Relaxed surfaces of CsTi28B32N8O8 (P-6m2)

Miller indices refer to the conventional cell with roughly a = 6.0 Å, c = 24.9 Å. A slab's termination, or an adsorbate's site, needn't be the most stable one. Unless it was free, the lattice is the bulk crystal's, which may come from another functional.

A (0001) slab (32 B, 1 Cs, 8 N, 8 O and 28 Ti atoms), relaxed in r2SCAN+rVV10 with the first 52 atoms held:
77
Lattice="6.0082 0 0 -3.0041 5.2032 0 0 0 38.6971" pbc="T T F"
B 1.502 0.867 13.23
B 4.506 0.867 13.23
B 0 3.469 13.23
B 3.004 3.469 13.23
B 0 0 13.261
B 3.004 0 13.261
B -1.502 2.602 13.261
B 1.502 2.602 13.261
Ti 0 1.735 14.843
Ti 3.004 1.734 14.844
Ti -1.502 4.336 14.843
Ti 1.502 4.336 14.843
B 0 0 16.458
B 3.004 0 16.458
B 1.502 0.867 16.457
B 4.506 0.867 16.457
B -1.502 2.602 16.458
B 1.502 2.602 16.458
B 0 3.469 16.457
B 3.004 3.469 16.457
Ti 0 1.734 18.064
Ti 3.004 1.734 18.064
Ti -1.502 4.336 18.064
Ti 1.502 4.336 18.064
B 0 0 19.671
B 3.004 0 19.671
B 1.502 0.867 19.672
B 4.506 0.867 19.672
B -1.502 2.602 19.671
B 1.502 2.602 19.671
B 0 3.469 19.671
B 3.004 3.469 19.672
Ti 0 1.735 21.285
Ti 3.004 1.734 21.285
Ti -1.502 4.336 21.285
Ti 1.502 4.336 21.285
B 0 0 22.867
B 3.004 0 22.867
B 1.502 0.867 22.899
B 4.506 0.867 22.899
B -1.502 2.602 22.867
B 1.502 2.602 22.867
B 0 3.469 22.899
B 3.004 3.469 22.899
Ti 0 1.736 24.519
Ti 3.004 1.734 24.514
Ti -1.501 4.335 24.519
Ti 1.501 4.335 24.519
N 0 0 25.775
N -1.498 2.604 25.78
N 1.498 2.604 25.78
N 0 5.198 25.78
O 0 1.734 8.221
O 3.004 1.734 8.221
O -1.502 4.336 8.221
O 1.502 4.336 8.221
Ti 1.502 0.867 9.139
Ti 4.506 0.867 9.139
Ti 0 3.469 9.139
Ti 3.004 3.469 9.139
N 0 0 10.345
N 3.004 0 10.345
N -1.502 2.602 10.345
N 1.502 2.602 10.345
Ti 0 1.734 11.618
Ti 3.004 1.734 11.618
Ti -1.502 4.336 11.618
Ti 1.502 4.336 11.618
Ti 1.515 0.875 26.921
Ti 4.493 0.875 26.921
Ti 3.004 3.454 26.921
Ti 0 3.469 26.98
O 3.004 1.734 27.943
O 0 1.724 27.959
O -1.511 4.341 27.959
O 1.511 4.341 27.959
Cs 0 0 30.248
